Relaxed surfaces of Hf2AlN (P63/mmc)

Miller indices refer to the conventional cell with roughly a = 3.2 Å, c = 14.3 Å. A slab's termination, or an adsorbate's site, needn't be the most stable one. Unless it was free, the lattice is the bulk crystal's, which may come from another functional.

A (10-10) slab (8 Al, 16 Hf and 8 N atoms), relaxed in RPBE:
32
Lattice="3.2201 0 0 0 14.3866 0 0 0 27.0842" pbc="T T F"
Al 1.61 3.597 7.84
Hf 0 1.245 8.568
Hf 0 5.948 8.568
N 1.61 7.297 9.272
N 1.61 14.283 9.272
Al 0 3.597 10.347
Hf 0 8.448 10.313
Hf 0 13.132 10.313
Hf 1.61 1.297 11.225
Hf 1.61 5.897 11.225
Al 1.61 10.79 11.265
N 0 7.222 12.139
N 0 14.358 12.139
Al 1.61 3.597 13.056
Hf 1.61 8.476 13.117
Hf 1.61 13.104 13.117
Hf 0 1.282 13.968
Hf 0 5.911 13.968
Al 0 10.79 14.028
N 1.61 0.029 14.945
N 1.61 7.164 14.945
Al 0 3.597 15.819
Hf 0 8.49 15.859
Hf 0 13.09 15.859
Al 1.61 10.79 16.738
Hf 1.61 1.255 16.771
Hf 1.61 5.939 16.771
N 0 0.103 17.812
N 0 7.09 17.812
Hf 1.61 8.438 18.517
Hf 1.61 13.142 18.517
Al 0 10.79 19.244

A (10-10) slab with O added as an adsorbate (16 Al, 32 Hf, 16 N and 1 O atoms), relaxed in RPBE with the first 32 atoms held:
65
Lattice="6.4401 0 0 0 14.3866 0 0 0 27.0842" pbc="T T F"
Al 1.61 3.597 6.59
Al 4.83 3.597 6.59
Hf 0 1.245 7.318
Hf 3.22 1.245 7.318
Hf 0 5.948 7.318
Hf 3.22 5.948 7.318
N 1.61 7.297 8.022
N 4.83 7.297 8.022
N 1.61 14.283 8.022
N 4.83 14.283 8.022
Al 0 3.597 9.097
Al 3.22 3.597 9.097
Hf 0 8.448 9.063
Hf 3.22 8.448 9.063
Hf 0 13.132 9.063
Hf 3.22 13.132 9.063
Hf 1.61 1.297 9.975
Hf 4.83 1.297 9.975
Hf 1.61 5.897 9.975
Hf 4.83 5.897 9.975
Al 1.61 10.79 10.015
Al 4.83 10.79 10.015
N 0 7.222 10.889
N 3.22 7.222 10.889
N 0 14.358 10.889
N 3.22 14.358 10.889
Al 1.61 3.597 11.806
Al 4.83 3.597 11.806
Hf 1.61 8.476 11.867
Hf 4.83 8.476 11.867
Hf 1.61 13.104 11.867
Hf 4.83 13.104 11.867
Hf 0 1.28 12.719
Hf 3.22 1.284 12.716
Hf 0 5.912 12.719
Hf 3.22 5.911 12.719
Al 0 10.787 12.77
Al 3.22 10.787 12.779
N 1.605 0.028 13.697
N 4.835 0.028 13.697
N 1.606 7.167 13.698
N 4.834 7.167 13.698
Al 0 3.597 14.558
Al 3.22 3.599 14.561
Hf 0 8.491 14.606
Hf 3.22 8.477 14.618
Hf 0 13.067 14.615
Hf 3.22 13.096 14.612
Hf 1.61 1.259 15.522
Hf 4.83 1.259 15.522
Hf 1.603 5.939 15.516
Hf 4.837 5.939 15.516
Al 1.645 10.776 15.499
Al 4.795 10.776 15.499
N 3.22 7.077 16.521
N 0 0.115 16.556
N 3.22 0.122 16.562
N 0 7.098 16.561
Hf 1.636 8.443 17.304
Hf 4.804 8.443 17.304
Hf 1.601 13.151 17.258
Hf 4.839 13.151 17.258
Al 0 10.813 17.933
Al 3.22 10.919 18.085
O 3.22 9.15 18.587
